Relaxed surfaces of Ca2Ti5O9 (P-1)

Miller indices refer to the conventional cell with roughly a = 5.3 Å, b = 11.7 Å, c = 6.2 Å, alpha = 97.6°, beta = 107.1°, gamma = 99.0°. A slab's termination, or an adsorbate's site, needn't be the most stable one. Unless it was free, the lattice is the bulk crystal's, which may come from another functional.

A (10-1) slab with CO added as an adsorbate (1 C, 8 Ca, 37 O and 20 Ti atoms), relaxed in r2SCAN+U with the first 19 atoms held:
66
Lattice="6.8614 0 0 -2.7757 11.4039 0 0 0 23.6136" pbc="T T F"
O 2.438 3.113 6.207
Ca 0.135 3.22 6.391
O 5.058 1.703 6.668
O 5.071 4.563 6.737
Ti 3.016 1.408 6.872
Ti 3.027 4.813 7.015
O 0.976 0.639 7.06
O 0.946 5.412 7.187
Ti 5.825 0.088 7.278
O 0.851 10.896 7.312
Ti -1.047 6.174 7.484
Ti -1.083 9.903 7.497
O 3.693 6.583 7.608
O -0.391 8.012 7.693
O 3.632 9.674 7.677
Ca 1.948 8.035 7.844
O 0.334 3.061 8.641
Ca 4.905 3.069 8.644
O 3.01 1.639 8.88
O 2.98 4.432 9.008
Ti 0.892 1.172 9.073
Ti 0.895 4.836 9.168
O 5.685 0.429 9.322
O -1.137 5.534 9.44
Ti 0.841 11.216 9.389
O -1.164 10.595 9.632
Ti 3.682 6.219 9.663
Ti 3.699 9.847 9.748
O 1.62 6.601 9.82
O 1.608 9.471 9.888
Ca -0.243 8.015 10.168
O 4.277 8.016 10.173
Ca 2.742 2.956 10.944
O 5.084 2.954 10.944
O 0.893 1.499 11.225
O 0.882 4.371 11.29
Ti 5.661 1.115 11.368
Ti 5.679 4.749 11.446
O 3.659 0.37 11.481
O 3.637 5.439 11.674
Ti -1.12 11.158 11.721
O 3.677 10.533 11.796
Ti 1.605 6.138 11.943
Ti 1.612 9.797 12.039
O -0.48 6.539 12.1
O -0.505 9.332 12.23
O 2.165 7.913 12.469
Ca 4.456 7.9 12.476
Ca 0.553 2.93 13.264
O 5.732 1.295 13.442
O 2.893 2.958 13.419
O 5.67 4.385 13.505
Ti 3.587 1.07 13.615
Ti 3.548 4.796 13.628
O 1.651 0.075 13.799
Ti 3.54 10.883 13.841
O 1.555 5.555 13.923
O 1.526 10.332 14.049
Ti -0.517 6.149 14.088
Ti -0.509 9.568 14.237
O 4.296 6.405 14.382
O 4.312 9.271 14.453
Ca 2.351 7.749 14.745
O 0.048 7.855 14.896
C 3.952 7.64 16.971
O 4.895 7.566 17.583

A (10-1) slab with CO added as an adsorbate (1 C, 8 Ca, 37 O and 20 Ti atoms), relaxed in r2SCAN+U with the first 19 atoms held:
66
Lattice="6.8614 0 0 -2.7757 11.4039 0 0 0 23.6136" pbc="T T F"
O 2.438 3.113 6.207
Ca 0.135 3.22 6.391
O 5.058 1.703 6.668
O 5.071 4.563 6.737
Ti 3.016 1.408 6.872
Ti 3.027 4.813 7.015
O 0.976 0.639 7.06
O 0.946 5.412 7.187
Ti 5.825 0.088 7.278
O 0.851 10.896 7.312
Ti -1.047 6.174 7.484
Ti -1.083 9.903 7.497
O 3.693 6.583 7.608
O -0.391 8.012 7.693
O 3.632 9.674 7.677
Ca 1.948 8.035 7.844
O 0.334 3.061 8.641
Ca 4.905 3.069 8.644
O 3.01 1.639 8.88
O 2.982 4.433 9.007
Ti 0.891 1.177 9.066
Ti 0.901 4.84 9.171
O 5.687 0.452 9.313
O -1.132 5.535 9.441
Ti 0.855 11.225 9.395
O -1.149 10.623 9.616
Ti 3.687 6.221 9.665
O 1.623 6.606 9.816
Ti 3.721 9.871 9.759
O 1.599 9.485 9.969
Ca -0.246 7.996 10.163
O 4.278 8.021 10.163
O 5.092 2.947 10.932
Ca 2.743 2.965 10.961
O 0.885 1.498 11.214
O 0.884 4.374 11.292
Ti 5.678 1.153 11.381
O 3.676 0.384 11.471
Ti 5.693 4.757 11.46
O 3.643 5.427 11.665
Ti -1.138 11.166 11.728
O 3.623 10.565 11.77
Ti 1.617 6.138 11.951
O -0.474 6.542 12.099
Ti 1.649 9.815 12.066
O -0.452 9.354 12.192
O 2.185 7.909 12.47
Ca 4.461 7.92 12.465
Ca 0.57 2.939 13.34
O 5.721 1.317 13.397
O 2.905 2.964 13.407
O 5.679 4.391 13.501
Ti 3.597 1.048 13.599
Ti 3.554 4.797 13.631
O 1.67 0.077 13.747
O 1.562 5.559 13.922
O 1.469 10.299 13.918
Ti -0.522 6.164 14.1
Ti 3.601 11.026 14.145
Ti -0.549 9.553 14.234
O 4.299 6.419 14.361
O 4.324 9.277 14.393
Ca 2.386 7.771 14.738
O 0.072 7.864 14.878
C 6.177 0.159 16.101
O 6.01 0.449 17.216

A (10-1) slab with CO added as an adsorbate (1 C, 8 Ca, 37 O and 20 Ti atoms), relaxed in r2SCAN+U with the first 19 atoms held:
66
Lattice="6.8614 0 0 -2.7757 11.4039 0 0 0 23.6136" pbc="T T F"
O 2.438 3.113 6.207
Ca 0.135 3.22 6.391
O 5.058 1.703 6.668
O 5.071 4.563 6.737
Ti 3.016 1.408 6.872
Ti 3.027 4.813 7.015
O 0.976 0.639 7.06
O 0.946 5.412 7.187
Ti 5.825 0.088 7.278
O 0.851 10.896 7.312
Ti -1.047 6.174 7.484
Ti -1.083 9.903 7.497
O 3.693 6.583 7.608
O -0.391 8.012 7.693
O 3.632 9.674 7.677
Ca 1.948 8.035 7.844
O 0.334 3.061 8.641
Ca 4.905 3.069 8.644
O 3.01 1.639 8.88
O 2.982 4.433 9.007
Ti 0.892 1.178 9.067
Ti 0.903 4.841 9.172
O 5.689 0.457 9.308
O -1.129 5.542 9.441
Ti 0.858 11.232 9.399
O -1.144 10.631 9.623
Ti 3.688 6.225 9.665
O 1.623 6.609 9.813
Ti 3.722 9.879 9.764
O 1.595 9.488 9.983
Ca -0.249 7.991 10.162
O 4.278 8.023 10.161
O 5.091 2.958 10.921
Ca 2.748 2.968 10.966
O 0.895 1.5 11.213
O 0.885 4.378 11.291
Ti 5.685 1.164 11.388
O 3.674 0.387 11.48
Ti 5.693 4.759 11.458
O 3.642 5.428 11.664
Ti -1.149 11.17 11.742
O 3.622 10.558 11.768
Ti 1.618 6.141 11.951
O -0.473 6.551 12.099
Ti 1.643 9.815 12.056
O -0.439 9.368 12.205
O 2.184 7.912 12.472
Ca 4.46 7.929 12.462
Ca 0.579 2.963 13.349
O 5.737 1.337 13.359
O 2.915 2.961 13.412
O 5.681 4.399 13.497
Ti 3.616 1.044 13.612
Ti 3.558 4.798 13.63
O 1.654 0.092 13.782
O 1.563 5.546 13.916
O 1.538 10.302 13.928
Ti -0.517 6.169 14.097
Ti -0.557 9.528 14.25
Ti 3.619 11.078 14.238
O 4.304 6.421 14.359
O 4.357 9.262 14.388
Ca 2.409 7.785 14.738
O 0.099 7.862 14.892
C 6.209 0.256 16.159
O 6.097 0.573 17.275

A (10-1) slab with CO added as an adsorbate (1 C, 8 Ca, 37 O and 20 Ti atoms, net moment 2 μB), relaxed in r2SCAN+U with the first 19 atoms held:
66
Lattice="6.8614 0 0 -2.7757 11.4039 0 0 0 23.6136" pbc="T T F"
O 2.438 3.113 6.207
Ca 0.135 3.22 6.391
O 5.058 1.703 6.668
O 5.071 4.563 6.737
Ti 3.016 1.408 6.872
Ti 3.027 4.813 7.015
O 0.976 0.639 7.06
O 0.946 5.412 7.187
Ti 5.825 0.088 7.278
O 0.851 10.896 7.312
Ti -1.047 6.174 7.484
Ti -1.083 9.903 7.497
O 3.693 6.583 7.608
O -0.391 8.012 7.693
O 3.632 9.674 7.677
Ca 1.948 8.035 7.844
O 0.334 3.061 8.641
Ca 4.905 3.069 8.644
O 3.01 1.639 8.88
O 2.979 4.437 9.007
Ti 0.897 1.176 9.062
Ti 0.893 4.848 9.165
O 5.69 0.445 9.323
O -1.138 5.542 9.426
Ti 0.862 11.209 9.392
O -1.152 10.618 9.634
Ti 3.686 6.227 9.673
O 1.619 6.602 9.822
Ti 3.71 9.851 9.755
O 1.608 9.453 9.898
Ca -0.256 7.99 10.147
O 4.276 8.025 10.201
O 5.076 2.954 10.92
Ca 2.732 3.012 10.951
O 0.896 1.495 11.213
Ti 5.675 1.223 11.348
O 0.883 4.378 11.288
O 3.737 0.269 11.491
Ti -1.164 4.821 11.499
O 3.628 5.436 11.671
Ti -1.124 11.18 11.727
O 3.609 10.57 11.795
Ti 1.582 6.119 11.955
Ti 1.641 9.688 12.05
O -0.46 6.547 12.076
O -0.431 9.386 12.206
Ca 4.561 7.852 12.54
O 2.235 7.951 12.483
O 5.749 1.326 13.398
Ca 0.582 2.972 13.364
O 2.911 2.955 13.39
O 5.665 4.335 13.457
Ti 3.611 1.089 13.589
Ti 3.617 4.791 13.639
O 1.652 0.133 13.77
Ti 3.599 10.934 13.847
O 1.582 5.56 13.895
O 1.557 10.38 13.97
Ti -0.466 9.591 14.272
Ti -0.451 6.002 14.424
O 4.292 6.41 14.371
O 4.344 9.31 14.438
Ca 2.404 7.708 14.777
O 0.123 7.942 14.83
C -0.329 5.217 16.296
O -0.23 4.726 17.345

A (10-1) slab with CO added as an adsorbate (1 C, 8 Ca, 37 O and 20 Ti atoms), relaxed in r2SCAN+U with the first 19 atoms held:
66
Lattice="6.8614 0 0 -2.7757 11.4039 0 0 0 23.6136" pbc="T T F"
O 2.438 3.113 6.207
Ca 0.135 3.22 6.391
O 5.058 1.703 6.668
O 5.071 4.563 6.737
Ti 3.016 1.408 6.872
Ti 3.027 4.813 7.015
O 0.976 0.639 7.06
O 0.946 5.412 7.187
Ti 5.825 0.088 7.278
O 0.851 10.896 7.312
Ti -1.047 6.174 7.484
Ti -1.083 9.903 7.497
O 3.693 6.583 7.608
O -0.391 8.012 7.693
O 3.632 9.674 7.677
Ca 1.948 8.035 7.844
O 0.334 3.061 8.641
Ca 4.905 3.069 8.644
O 3.01 1.639 8.88
O 2.982 4.431 9.006
Ti 0.89 1.171 9.074
Ti 0.899 4.835 9.168
O 5.682 0.428 9.323
O -1.134 5.535 9.44
Ti 0.834 11.226 9.402
O -1.169 10.59 9.63
Ti 3.683 6.214 9.662
O 1.622 6.601 9.823
Ti 3.695 9.844 9.751
O 1.602 9.483 9.9
Ca -0.244 8.009 10.168
O 4.272 8.016 10.17
Ca 2.743 2.931 10.937
O 5.093 2.946 10.931
O 0.88 1.488 11.227
O 0.889 4.362 11.285
Ti 5.654 1.13 11.361
Ti 5.694 4.743 11.444
O 3.653 0.414 11.524
O 3.648 5.434 11.671
Ti -1.112 11.152 11.717
O 3.667 10.545 11.789
Ti 1.615 6.124 11.945
Ti 1.6 9.79 12.042
O -0.472 6.525 12.103
O -0.52 9.318 12.229
O 2.167 7.899 12.492
Ca 4.457 7.876 12.469
Ca 0.575 2.907 13.278
O 2.919 2.913 13.321
O 5.698 1.275 13.423
O 5.689 4.361 13.492
Ti 3.571 4.743 13.609
O 1.682 0.079 13.777
Ti 3.54 10.869 13.835
Ti 3.613 1.049 13.855
O 1.572 5.516 13.918
O 1.519 10.36 14.042
Ti -0.515 6.129 14.093
Ti -0.506 9.544 14.235
O 4.304 6.369 14.362
O 4.316 9.26 14.432
Ca 2.387 7.683 14.74
O 0.079 7.84 14.88
C 3.688 1.39 15.864
O 3.742 1.54 17.012

A (10-1) slab with H2O added as an adsorbate (8 Ca, 2 H, 37 O and 20 Ti atoms), relaxed in r2SCAN+U with the first 19 atoms held:
67
Lattice="6.8614 0 0 -2.7757 11.4039 0 0 0 23.6136" pbc="T T F"
O 2.438 3.113 6.207
Ca 0.135 3.22 6.391
O 5.058 1.703 6.668
O 5.071 4.563 6.737
Ti 3.016 1.408 6.872
Ti 3.027 4.813 7.015
O 0.976 0.639 7.06
O 0.946 5.412 7.187
Ti 5.825 0.088 7.278
O 0.851 10.896 7.312
Ti -1.047 6.174 7.484
Ti -1.083 9.903 7.497
O 3.693 6.583 7.608
O -0.391 8.012 7.693
O 3.632 9.674 7.677
Ca 1.948 8.035 7.844
O 0.334 3.061 8.641
Ca 4.905 3.069 8.644
O 3.01 1.639 8.88
O 2.981 4.433 9.009
Ti 0.891 1.172 9.073
Ti 0.897 4.836 9.169
O 5.685 0.428 9.322
O -1.137 5.534 9.439
Ti 0.841 11.215 9.389
O -1.165 10.594 9.631
Ti 3.683 6.22 9.664
Ti 3.698 9.844 9.749
O 1.621 6.602 9.821
O 1.607 9.471 9.89
Ca -0.245 8.016 10.17
O 4.275 8.016 10.178
Ca 2.742 2.954 10.942
O 5.084 2.954 10.942
O 0.892 1.499 11.223
O 0.885 4.371 11.289
Ti 5.658 1.116 11.365
Ti 5.684 4.748 11.442
O 3.657 0.372 11.479
O 3.643 5.444 11.679
Ti -1.122 11.157 11.718
O 3.674 10.537 11.793
Ti 1.611 6.142 11.944
Ti 1.609 9.795 12.042
O -0.478 6.538 12.095
O -0.508 9.332 12.23
O 2.162 7.914 12.478
Ca 4.452 7.89 12.49
Ca 0.557 2.916 13.263
O 5.726 1.294 13.439
O 2.896 2.959 13.413
O 5.68 4.378 13.5
Ti 3.584 1.062 13.61
Ti 3.55 4.786 13.627
O 1.646 0.081 13.794
Ti 3.534 10.883 13.837
O 1.566 5.552 13.924
Ti -0.481 6.128 14.075
O 1.522 10.327 14.058
Ti -0.524 9.568 14.234
O 4.315 6.393 14.39
O 4.31 9.277 14.448
Ca 2.316 7.79 14.786
O 0.02 7.852 14.898
H 4.173 6.909 16.014
O 3.687 7.33 16.775
H 4.238 8.085 17

A (10-1) slab with H2O added as an adsorbate (8 Ca, 2 H, 37 O and 20 Ti atoms), relaxed in r2SCAN+U with the first 19 atoms held:
67
Lattice="6.8614 0 0 -2.7757 11.4039 0 0 0 23.6136" pbc="T T F"
O 2.438 3.113 6.207
Ca 0.135 3.22 6.391
O 5.058 1.703 6.668
O 5.071 4.563 6.737
Ti 3.016 1.408 6.872
Ti 3.027 4.813 7.015
O 0.976 0.639 7.06
O 0.946 5.412 7.187
Ti 5.825 0.088 7.278
O 0.851 10.896 7.312
Ti -1.047 6.174 7.484
Ti -1.083 9.903 7.497
O 3.693 6.583 7.608
O -0.391 8.012 7.693
O 3.632 9.674 7.677
Ca 1.948 8.035 7.844
O 0.334 3.061 8.641
Ca 4.905 3.069 8.644
O 3.01 1.639 8.88
O 2.979 4.431 9.008
Ti 0.893 1.172 9.073
Ti 0.896 4.835 9.168
O 5.69 0.436 9.321
O -1.137 5.535 9.438
Ti 0.844 11.218 9.388
O -1.159 10.597 9.64
Ti 3.682 6.219 9.659
Ti 3.7 9.852 9.747
O 1.619 6.602 9.819
O 1.612 9.476 9.893
Ca -0.24 8.018 10.165
O 4.279 8.016 10.164
O 5.077 2.961 10.95
Ca 2.747 2.941 10.957
O 0.878 1.492 11.232
O 0.88 4.371 11.289
Ti 5.664 1.101 11.378
Ti 5.669 4.749 11.44
O 3.667 0.402 11.47
O 3.632 5.444 11.667
Ti -1.105 11.16 11.735
O 3.69 10.518 11.799
Ti 1.599 6.138 11.939
Ti 1.612 9.806 12.043
O -0.483 6.54 12.102
O -0.499 9.333 12.235
O 2.162 7.915 12.467
Ca 4.451 7.899 12.458
Ca 0.529 2.944 13.241
O 5.745 1.281 13.45
O 2.869 2.966 13.472
O 5.654 4.39 13.5
Ti 3.536 4.807 13.617
Ti 3.6 0.999 13.656
O 1.65 0.055 13.829
Ti 3.54 10.873 13.836
O 1.545 5.566 13.92
Ti -0.535 6.153 14.092
O 1.53 10.306 14.069
Ti -0.533 9.525 14.246
O 4.282 6.411 14.372
O 4.311 9.252 14.453
Ca 2.36 7.752 14.721
O 0.06 7.84 14.926
H 2.933 2.461 15.39
O 3.273 1.663 15.842
H 2.486 1.149 16.061

A (10-1) slab with H2O added as an adsorbate (8 Ca, 2 H, 37 O and 20 Ti atoms), relaxed in r2SCAN+U with the first 19 atoms held:
67
Lattice="6.8614 0 0 -2.7757 11.4039 0 0 0 23.6136" pbc="T T F"
O 2.438 3.113 6.207
Ca 0.135 3.22 6.391
O 5.058 1.703 6.668
O 5.071 4.563 6.737
Ti 3.016 1.408 6.872
Ti 3.027 4.813 7.015
O 0.976 0.639 7.06
O 0.946 5.412 7.187
Ti 5.825 0.088 7.278
O 0.851 10.896 7.312
Ti -1.047 6.174 7.484
Ti -1.083 9.903 7.497
O 3.693 6.583 7.608
O -0.391 8.012 7.693
O 3.632 9.674 7.677
Ca 1.948 8.035 7.844
O 0.334 3.061 8.641
Ca 4.905 3.069 8.644
O 3.01 1.639 8.88
O 2.982 4.432 9.01
Ti 0.891 1.172 9.073
Ti 0.897 4.836 9.169
O 5.684 0.428 9.322
O -1.137 5.534 9.439
Ti 0.84 11.215 9.389
O -1.166 10.593 9.632
Ti 3.683 6.219 9.664
Ti 3.698 9.843 9.749
O 1.622 6.601 9.821
O 1.607 9.47 9.89
Ca -0.244 8.015 10.169
O 4.275 8.016 10.179
Ca 2.742 2.952 10.942
O 5.085 2.954 10.942
O 0.891 1.499 11.224
O 0.887 4.371 11.289
Ti 5.657 1.117 11.364
Ti 5.686 4.748 11.442
O 3.656 0.373 11.478
O 3.645 5.445 11.681
Ti -1.123 11.156 11.719
O 3.672 10.539 11.79
Ti 1.611 6.142 11.944
Ti 1.608 9.795 12.041
O -0.477 6.537 12.096
O -0.51 9.331 12.229
O 2.162 7.913 12.477
Ca 4.451 7.884 12.49
Ca 0.558 2.912 13.261
O 5.724 1.293 13.439
O 2.897 2.958 13.412
O 5.682 4.377 13.5
Ti 3.584 1.058 13.61
Ti 3.551 4.784 13.627
O 1.643 0.08 13.796
Ti 3.536 10.883 13.834
O 1.566 5.55 13.923
Ti -0.479 6.124 14.077
O 1.522 10.323 14.059
Ti -0.526 9.564 14.233
O 4.317 6.388 14.4
O 4.309 9.274 14.441
Ca 2.314 7.797 14.786
O 0.019 7.851 14.899
H 4.165 6.876 15.986
O 3.666 7.271 16.758
H 4.233 7.983 17.065

A (10-1) slab (8 Ca, 36 O and 20 Ti atoms), relaxed in r2SCAN+U with the first 19 atoms held:
64
Lattice="6.8614 0 0 -2.7757 11.4039 0 0 0 23.6136" pbc="T T F"
O 2.438 3.113 6.207
Ca 0.135 3.22 6.391
O 5.058 1.703 6.668
O 5.071 4.563 6.737
Ti 3.016 1.408 6.872
Ti 3.027 4.813 7.015
O 0.976 0.639 7.06
O 0.946 5.412 7.187
Ti 5.825 0.088 7.278
O 0.851 10.896 7.312
Ti -1.047 6.174 7.484
Ti -1.083 9.903 7.497
O 3.693 6.583 7.608
O -0.391 8.012 7.693
O 3.632 9.674 7.677
Ca 1.948 8.035 7.844
O 0.334 3.061 8.641
Ca 4.905 3.069 8.644
O 3.01 1.639 8.88
O 2.98 4.432 9.008
Ti 0.892 1.171 9.074
Ti 0.895 4.836 9.168
O 5.685 0.429 9.322
O -1.136 5.536 9.441
Ti 0.841 11.216 9.389
O -1.163 10.593 9.633
Ti 3.682 6.219 9.663
Ti 3.699 9.847 9.747
O 1.62 6.6 9.821
O 1.609 9.472 9.888
Ca -0.241 8.015 10.167
O 4.277 8.017 10.17
Ca 2.742 2.954 10.946
O 5.084 2.955 10.943
O 0.892 1.499 11.225
O 0.881 4.371 11.291
Ti 5.661 1.118 11.368
Ti 5.678 4.751 11.448
O 3.66 0.373 11.48
O 3.637 5.438 11.672
Ti -1.12 11.158 11.724
O 3.677 10.535 11.793
Ti 1.605 6.134 11.943
Ti 1.61 9.8 12.04
O -0.48 6.539 12.104
O -0.505 9.333 12.233
O 2.166 7.913 12.469
Ca 4.458 7.901 12.468
Ca 0.551 2.931 13.266
O 5.729 1.294 13.44
O 2.89 2.957 13.42
O 5.668 4.386 13.506
Ti 3.583 1.067 13.616
Ti 3.548 4.796 13.628
O 1.648 0.072 13.801
Ti 3.537 10.882 13.838
O 1.556 5.56 13.924
Ti -0.526 6.156 14.095
O 1.525 10.33 14.053
Ti -0.517 9.56 14.242
O 4.291 6.407 14.375
O 4.305 9.266 14.446
Ca 2.366 7.749 14.721
O 0.062 7.856 14.906
